Relaxed structures: Fm-3m TaN(100) on Im-3m Ir3Ge7(100)

8 cells of TaN(100) on 1 of Ir3Ge7(100), with [010] along [001]; the film is strained by −1.2% and −1.2% in the plane and +0.8% along its normal. The learned potential PET-MAD placed the film on the substrate, for up to three pairs of terminations. DFT then relaxed up to 6 Å on each side of the interface, with the rest of the substrate held and the rest of the film rigid, and the same atoms of each slab alone.

The interface (42 Ge, 18 Ir, 48 N and 48 Ta atoms), relaxed in r2SCAN+rVV10:
156
Lattice="8.6742 0 0 0 8.6742 0 0 0 40.32" pbc="T T F"
Ge 2.939 2.933 7.214
Ge 5.723 2.949 7.225
Ge 2.955 5.711 7.217
Ge 5.745 5.734 7.212
Ir 0.002 8.661 7.696
Ge 8.673 6.282 8.035
Ge 8.67 2.367 8.073
Ge 2.38 8.668 8.057
Ge 6.299 8.667 8.069
Ir 4.339 1.39 8.772
Ir 1.391 4.332 8.767
Ir 7.281 4.333 8.775
Ir 4.335 7.276 8.767
Ge 2.863 2.857 10.103
Ge 5.809 2.861 10.103
Ge 2.865 5.802 10.098
Ge 5.81 5.807 10.101
Ir 8.672 0.003 10.202
Ge 0 4.331 10.845
Ge 4.337 8.667 10.844
Ge 1.423 7.246 11.548
Ge 7.25 7.247 11.55
Ge 1.425 1.42 11.555
Ge 7.246 1.424 11.555
Ir 4.337 4.338 11.624
Ir 2.948 0 13.014
Ir 5.726 0 13.014
Ge 4.337 2.168 13.014
Ir 0 2.948 13.014
Ge 2.168 4.337 13.014
Ge 6.506 4.337 13.014
Ir 0 5.726 13.014
Ge 4.337 6.506 13.014
Ir 4.335 4.337 14.379
Ge 1.43 1.431 14.464
Ge 7.244 1.429 14.465
Ge 1.43 7.243 14.462
Ge 7.245 7.245 14.464
Ge 4.338 0 15.198
Ge 8.672 4.337 15.2
Ge 2.883 2.888 15.884
Ge 5.786 2.884 15.879
Ge 2.882 5.787 15.883
Ge 5.786 5.791 15.878
Ir 0.002 0 15.971
Ir 4.335 1.432 17.303
Ir 1.427 4.338 17.312
Ir 7.238 4.338 17.298
Ir 4.335 7.244 17.302
Ge 2.15 0.001 17.561
Ge 6.512 0.001 17.586
Ge 8.672 2.158 17.579
Ge 8.672 6.517 17.578
Ir 8.671 0.001 18.777
Ge 2.901 2.901 18.886
Ge 5.773 2.898 18.883
Ge 2.901 5.775 18.885
Ge 5.773 5.779 18.882
Ge 4.266 0 19.295
Ge 8.65 4.34 19.298
Ta 4.331 4.339 20.776
Ta 8.66 0.002 21.133
N 4.336 2.315 21.643
N 2.279 4.34 21.631
N 4.335 6.362 21.642
N 6.602 0.003 21.729
Ta 6.405 2.24 21.704
Ta 2.259 2.27 21.729
N 6.324 4.34 21.664
Ta 2.259 6.409 21.726
Ta 6.403 6.441 21.702
N 2.045 0.002 21.78
Ta 4.322 0 21.84
N 8.663 2.063 21.761
Ta 8.631 4.34 21.845
N 8.663 6.616 21.76
Ta 6.427 0.003 23.828
Ta 4.275 2.179 23.791
Ta 8.63 2.236 23.84
Ta 2.201 4.338 23.784
Ta 6.533 4.338 23.794
Ta 8.631 6.444 23.839
Ta 4.277 6.504 23.79
Ta 2.215 0.002 23.851
N 2.1 2.153 24.021
N 6.473 2.156 23.986
N 2.101 6.525 24.019
N 6.473 6.521 23.985
N 4.326 0.004 24.136
N 8.655 0.003 24.067
N 0.035 4.341 24.135
N 4.349 4.341 24.068
N 6.502 0.006 26.049
N 4.297 2.171 26.032
N 2.18 4.342 26.024
N 6.517 4.343 26.037
N 4.297 6.511 26.032
N 2.165 0.005 26.074
N 8.631 2.174 26.065
N 8.631 6.509 26.064
Ta 8.66 0.004 26.324
Ta 4.336 4.341 26.324
Ta 4.355 0.005 26.364
Ta 2.132 2.177 26.365
Ta 6.461 2.185 26.367
Ta 0.036 4.343 26.365
Ta 2.133 6.509 26.364
Ta 6.46 6.504 26.366
Ta 4.29 2.164 28.315
Ta 8.627 2.164 28.315
Ta 2.121 4.332 28.315
Ta 6.458 4.332 28.315
Ta 4.29 6.501 28.315
Ta 8.627 6.501 28.315
Ta 2.121 8.669 28.315
Ta 6.458 8.669 28.315
N 2.114 2.163 28.556
N 6.451 2.163 28.556
N 4.282 4.332 28.556
N 8.619 4.332 28.556
N 2.114 6.5 28.556
N 6.451 6.5 28.556
N 4.282 8.669 28.556
N 8.619 8.669 28.556
N 2.159 0.016 30.55
N 6.497 0.016 30.55
N 4.328 2.185 30.55
N 8.665 2.185 30.55
N 2.159 4.353 30.55
N 6.497 4.353 30.55
N 4.328 6.522 30.55
N 8.665 6.522 30.55
Ta 4.329 0.015 30.813
Ta 8.666 0.015 30.813
Ta 2.16 2.183 30.813
Ta 6.498 2.183 30.813
Ta 4.329 4.352 30.813
Ta 8.666 4.352 30.813
Ta 2.16 6.52 30.813
Ta 6.498 6.52 30.813
Ta 4.301 2.164 32.745
Ta 8.638 2.164 32.745
Ta 2.133 4.333 32.745
Ta 6.47 4.333 32.745
Ta 4.301 6.501 32.745
Ta 8.638 6.501 32.745
Ta 2.133 8.67 32.745
Ta 6.47 8.67 32.745
N 2.133 2.166 33.116
N 6.47 2.166 33.116
N 4.302 4.334 33.116
N 8.639 4.334 33.116
N 2.133 6.503 33.116
N 6.47 6.503 33.116
N 4.302 8.671 33.116
N 8.639 8.671 33.116

The strained slab of Fm-3m TaN(100) alone (48 N and 48 Ta atoms), relaxed in r2SCAN+rVV10:
96
Lattice="8.6742 0 0 0 8.6742 0 0 0 25.6" pbc="T T F"
N 2.119 0.049 6.998
N 6.456 0.049 6.998
N 4.284 2.196 6.999
N 8.621 2.196 6.999
N 2.119 4.386 6.998
N 6.456 4.386 6.998
N 4.284 6.533 6.999
N 8.621 6.533 7
Ta 4.287 0.023 7.412
Ta 8.624 0.023 7.412
Ta 2.115 2.222 7.413
Ta 6.452 2.222 7.413
Ta 4.287 4.361 7.412
Ta 8.625 4.361 7.412
Ta 2.115 6.559 7.413
Ta 6.452 6.559 7.413
Ta 4.282 2.274 9.318
Ta 8.619 2.274 9.318
Ta 2.112 4.306 9.317
Ta 6.449 4.306 9.317
Ta 4.282 6.611 9.318
Ta 8.619 6.611 9.318
Ta 2.112 8.643 9.317
Ta 6.449 8.644 9.317
N 4.281 0.102 9.555
N 8.618 0.102 9.555
N 2.115 2.141 9.556
N 6.452 2.141 9.556
N 4.281 4.439 9.555
N 8.618 4.439 9.555
N 2.115 6.478 9.556
N 6.452 6.478 9.556
N 4.292 2.261 11.541
N 8.629 2.261 11.541
N 2.12 4.329 11.543
N 6.457 4.329 11.542
N 4.292 6.598 11.541
N 8.629 6.598 11.541
N 2.12 8.666 11.542
N 6.457 8.666 11.542
Ta 4.29 0.103 11.847
Ta 8.627 0.103 11.847
Ta 2.125 2.152 11.845
Ta 6.462 2.152 11.845
Ta 4.29 4.44 11.847
Ta 8.627 4.44 11.847
Ta 2.125 6.489 11.845
Ta 6.462 6.489 11.845
Ta 2.08 0.023 13.799
Ta 6.418 0.023 13.799
Ta 4.249 2.192 13.799
Ta 8.586 2.192 13.799
Ta 2.08 4.361 13.799
Ta 6.418 4.361 13.799
Ta 4.249 6.529 13.799
Ta 8.586 6.529 13.799
N 4.242 0.023 14.04
N 8.579 0.023 14.04
N 2.073 2.191 14.04
N 6.41 2.191 14.04
N 4.242 4.36 14.04
N 8.579 4.36 14.04
N 2.073 6.529 14.04
N 6.41 6.529 14.04
N 2.119 0.044 16.034
N 6.456 0.044 16.034
N 4.287 2.213 16.034
N 8.624 2.213 16.034
N 2.119 4.381 16.034
N 6.456 4.381 16.034
N 4.287 6.55 16.034
N 8.624 6.55 16.034
Ta 4.288 0.043 16.296
Ta 8.626 0.043 16.296
Ta 2.12 2.212 16.296
Ta 6.457 2.212 16.296
Ta 4.288 4.38 16.296
Ta 8.626 4.38 16.296
Ta 2.12 6.549 16.296
Ta 6.457 6.549 16.296
Ta 2.092 0.024 18.228
Ta 6.429 0.024 18.228
Ta 4.261 2.193 18.228
Ta 8.598 2.193 18.228
Ta 2.092 4.361 18.228
Ta 6.429 4.361 18.228
Ta 4.261 6.53 18.228
Ta 8.598 6.53 18.228
N 4.261 0.025 18.6
N 8.598 0.025 18.6
N 2.093 2.194 18.6
N 6.43 2.194 18.6
N 4.261 4.362 18.6
N 8.598 4.362 18.6
N 2.093 6.531 18.6
N 6.43 6.531 18.6

The interface (42 Ge, 18 Ir, 48 N and 48 Ta atoms), relaxed in r2SCAN+rVV10:
156
Lattice="8.6742 0 0 0 8.6742 0 0 0 40.32" pbc="T T F"
Ge 8.178 4.308 6.883
Ge 1.31 1.341 7.693
Ge 7.232 1.348 7.689
Ge 7.206 7.249 7.697
Ge 1.312 7.273 7.699
Ge 1.755 4.296 8.117
Ir 4.127 4.261 8.162
Ge 4.233 1.896 8.46
Ge 4.233 6.633 8.668
Ge 6.475 4.301 8.938
Ir 5.673 8.643 9.242
Ir 8.572 2.919 9.264
Ir 8.575 5.707 9.262
Ir 2.879 8.641 9.261
Ge 7.151 1.426 10.6
Ge 1.432 1.483 10.572
Ge 1.416 7.154 10.581
Ge 7.171 7.215 10.609
Ir 4.408 4.361 10.668
Ge 0.019 4.317 11.331
Ge 4.291 8.67 11.328
Ge 2.927 2.925 11.995
Ge 2.918 5.751 12.017
Ir -0.001 -0.001 12.121
Ge 5.767 2.902 12.055
Ge 5.777 5.776 12.068
Ge 2.168 0 13.503
Ge 6.506 0 13.503
Ir 4.337 1.389 13.503
Ge 0 2.168 13.503
Ir 1.389 4.337 13.503
Ir 7.285 4.337 13.503
Ge 0 6.506 13.503
Ir 4.337 7.285 13.503
Ir 0.002 0.002 14.887
Ge 2.922 2.916 14.944
Ge 2.909 5.773 14.928
Ge 5.768 5.777 14.942
Ge 5.754 2.912 14.96
Ge 8.672 4.327 15.668
Ge 4.341 8.663 15.708
Ge 1.485 1.426 16.403
Ge 7.196 1.424 16.414
Ir 4.337 4.377 16.387
Ge 1.479 7.22 16.381
Ge 7.201 7.222 16.392
Ir 0.007 2.888 17.778
Ir 0.006 5.75 17.751
Ir 2.936 8.64 17.823
Ge 2.208 4.284 17.916
Ge 6.483 4.284 17.922
Ir 5.75 8.639 17.85
Ge 4.345 6.603 18.386
Ge 4.339 1.85 18.707
Ir 4.349 4.245 19.118
Ge 1.477 1.397 19.33
Ge 7.223 1.403 19.343
Ge 1.461 7.231 19.31
Ge 7.245 7.234 19.323
Ge 0.056 4.354 19.716
Ta 0.026 8.621 21.221
Ta 4.37 4.301 21.478
N 4.369 6.424 21.878
N 0.034 2.04 21.999
N 2.104 8.64 21.99
N 6.639 8.641 22.012
Ta 2.083 2.053 22.085
Ta 6.659 2.066 22.091
N 4.371 2.228 22.105
N 2.313 4.312 22.107
N 6.431 4.311 22.09
N 0.034 6.65 22.134
Ta 2.255 6.567 22.063
Ta 6.485 6.555 22.075
Ta 0.04 4.37 22.228
Ta 4.372 8.643 22.213
Ta 4.377 6.5 24.113
Ta 2.215 0.074 24.15
Ta 6.522 0.078 24.161
Ta 0.036 2.103 24.154
Ta 4.374 2.107 24.201
Ta 2.14 4.386 24.191
Ta 6.594 4.391 24.183
Ta 0.034 6.43 24.205
N 2.206 6.552 24.319
N 6.543 6.559 24.333
N 2.216 2.242 24.387
N 6.531 2.247 24.389
N 4.371 4.327 24.398
N 0.033 8.632 24.414
N 4.368 8.63 24.432
N 0.029 4.253 24.499
N 2.208 0.062 26.381
N 6.537 0.064 26.388
N 0.04 2.097 26.389
N 4.377 2.131 26.417
N 2.202 4.404 26.411
N 6.544 4.406 26.408
N 0.043 6.433 26.42
N 4.379 6.476 26.355
Ta 0.038 8.631 26.649
Ta 2.226 2.234 26.681
Ta 6.532 2.237 26.68
Ta 0.036 4.225 26.697
Ta 4.376 4.33 26.655
Ta 2.199 6.572 26.69
Ta 6.564 6.572 26.69
Ta 4.373 8.6 26.689
Ta 2.188 0.002 28.647
Ta 6.525 0.002 28.647
Ta 0.019 2.171 28.647
Ta 4.357 2.171 28.647
Ta 2.188 4.34 28.647
Ta 6.525 4.34 28.647
Ta 0.019 6.508 28.647
Ta 4.357 6.508 28.647
N 0.012 0.002 28.888
N 4.349 0.002 28.888
N 2.181 2.17 28.888
N 6.518 2.17 28.888
N 0.012 4.339 28.888
N 4.349 4.339 28.888
N 2.181 6.508 28.888
N 6.518 6.508 28.888
N 2.227 0.023 30.882
N 6.564 0.023 30.882
N 0.058 2.192 30.882
N 4.395 2.192 30.882
N 2.227 4.36 30.882
N 6.564 4.36 30.882
N 0.058 6.529 30.882
N 4.395 6.529 30.882
Ta 0.059 0.022 31.144
Ta 4.396 0.022 31.144
Ta 2.228 2.191 31.144
Ta 6.565 2.191 31.144
Ta 0.059 4.359 31.144
Ta 4.396 4.359 31.144
Ta 2.228 6.528 31.144
Ta 6.565 6.528 31.144
Ta 2.2 0.003 33.076
Ta 6.537 0.003 33.076
Ta 0.031 2.172 33.076
Ta 4.368 2.172 33.076
Ta 2.2 4.34 33.076
Ta 6.537 4.34 33.076
Ta 0.031 6.509 33.076
Ta 4.368 6.509 33.076
N 0.032 0.004 33.447
N 4.369 0.004 33.447
N 2.2 2.173 33.447
N 6.537 2.173 33.447
N 0.032 4.341 33.447
N 4.369 4.341 33.447
N 2.2 6.51 33.447
N 6.537 6.51 33.447

The interface (42 Ge, 18 Ir, 48 N and 48 Ta atoms), relaxed in r2SCAN+rVV10:
156
Lattice="8.6742 0 0 0 8.6742 0 0 0 40.32" pbc="T T F"
Ge 8.635 4.316 6.95
Ge 4.321 8.561 6.952
Ge 1.362 1.344 7.816
Ge 7.319 1.335 7.812
Ge 1.352 7.304 7.811
Ge 7.302 7.295 7.803
Ir 4.323 4.291 8.408
Ge 4.329 1.902 8.505
Ge 1.932 4.307 8.562
Ge 6.712 4.306 8.635
Ge 4.326 6.678 8.695
Ir 8.666 2.916 9.394
Ir 8.668 5.731 9.385
Ir 2.929 8.653 9.397
Ir 5.739 8.653 9.387
Ge 1.481 1.468 10.736
Ge 7.188 1.46 10.734
Ge 1.467 7.183 10.736
Ge 7.198 7.185 10.738
Ir 4.34 4.349 10.883
Ge 0.002 4.324 11.467
Ge 4.334 8.672 11.469
Ge 2.909 2.906 12.2
Ge 5.765 2.904 12.202
Ge 2.901 5.768 12.21
Ge 5.771 5.767 12.213
Ir 0 8.673 12.276
Ge 2.168 0 13.652
Ge 6.506 0 13.652
Ir 4.337 1.389 13.652
Ge 0 2.168 13.652
Ir 1.389 4.337 13.652
Ir 7.285 4.337 13.652
Ge 0 6.506 13.652
Ir 4.337 7.285 13.652
Ir 0 -0.001 15.068
Ge 2.914 2.915 15.068
Ge 5.754 2.919 15.073
Ge 2.904 5.77 15.065
Ge 5.764 5.764 15.07
Ge 8.673 4.338 15.851
Ge 4.342 8.673 15.853
Ir 4.324 4.354 16.434
Ge 1.476 1.462 16.565
Ge 7.206 1.467 16.569
Ge 1.468 7.203 16.57
Ge 7.212 7.198 16.572
Ir 0.009 2.925 17.969
Ir 0.008 5.757 18.001
Ir 2.922 8.663 17.986
Ir 5.758 8.663 17.98
Ge 2.002 4.334 18.445
Ge 4.343 6.665 18.413
Ge 6.719 4.332 18.534
Ge 4.344 1.947 18.551
Ir 4.355 4.319 19.017
Ge 1.428 1.432 19.428
Ge 7.233 1.447 19.428
Ge 1.4 7.281 19.462
Ge 7.27 7.279 19.458
Ta 8.662 0.041 21.368
Ta 4.325 4.421 21.399
N 2.212 4.402 21.802
N 4.312 6.563 21.762
N 6.444 4.399 21.881
N 8.663 2.139 21.982
Ta 2.07 2.3 22.003
N 4.311 2.332 21.979
Ta 6.568 2.254 22.024
Ta 2.227 6.524 22.046
N 2.05 0.078 22.134
N 6.596 0.073 22.092
Ta 6.396 6.56 22.064
Ta 4.329 0.085 22.184
Ta 0.017 4.388 22.151
N 8.654 6.677 22.174
Ta 4.304 6.537 24.035
Ta 4.321 2.196 24.114
Ta 8.617 2.343 24.106
Ta 2.117 4.491 24.054
Ta 6.448 4.503 24.073
Ta 2.187 0.153 24.19
Ta 6.382 0.164 24.166
Ta 8.641 6.558 24.219
N 2.129 2.299 24.265
N 6.473 2.319 24.308
N 2.13 6.66 24.314
N 6.483 6.674 24.325
N 4.283 0.011 24.403
N 8.632 0.127 24.364
N 4.298 4.391 24.384
N 8.615 4.445 24.386
N 4.303 2.25 26.347
N 8.647 2.282 26.329
N 2.132 4.458 26.293
N 6.477 4.463 26.32
N 4.31 6.59 26.282
N 2.122 0.123 26.389
N 6.456 0.127 26.366
N 8.649 6.614 26.406
Ta 8.621 0.136 26.624
Ta 4.301 4.446 26.618
Ta 4.301 0.055 26.673
Ta 2.144 2.311 26.663
Ta 6.476 2.301 26.659
Ta 8.651 4.415 26.669
Ta 2.166 6.612 26.654
Ta 6.463 6.629 26.656
Ta 2.102 0.11 28.611
Ta 6.439 0.11 28.611
Ta 4.271 2.278 28.611
Ta 8.608 2.278 28.611
Ta 2.102 4.447 28.611
Ta 6.439 4.447 28.611
Ta 4.271 6.615 28.611
Ta 8.608 6.615 28.611
N 4.263 0.109 28.852
N 8.6 0.109 28.852
N 2.095 2.278 28.852
N 6.432 2.278 28.852
N 4.263 4.446 28.852
N 8.6 4.446 28.852
N 2.095 6.615 28.852
N 6.432 6.615 28.852
N 2.141 0.131 30.846
N 6.478 0.131 30.846
N 4.309 2.299 30.846
N 8.646 2.299 30.846
N 2.141 4.468 30.846
N 6.478 4.468 30.846
N 4.309 6.636 30.846
N 8.646 6.636 30.846
Ta 4.31 0.129 31.108
Ta 8.647 0.129 31.108
Ta 2.142 2.298 31.108
Ta 6.479 2.298 31.108
Ta 4.31 4.466 31.108
Ta 8.647 4.466 31.108
Ta 2.142 6.635 31.108
Ta 6.479 6.635 31.108
Ta 2.114 0.11 33.04
Ta 6.451 0.11 33.04
Ta 4.282 2.279 33.04
Ta 8.62 2.279 33.04
Ta 2.114 4.447 33.04
Ta 6.451 4.447 33.04
Ta 4.282 6.616 33.04
Ta 8.62 6.616 33.04
N 4.283 0.112 33.411
N 8.62 0.112 33.411
N 2.115 2.28 33.411
N 6.452 2.28 33.411
N 4.283 4.449 33.411
N 8.62 4.449 33.411
N 2.115 6.617 33.411
N 6.452 6.617 33.411
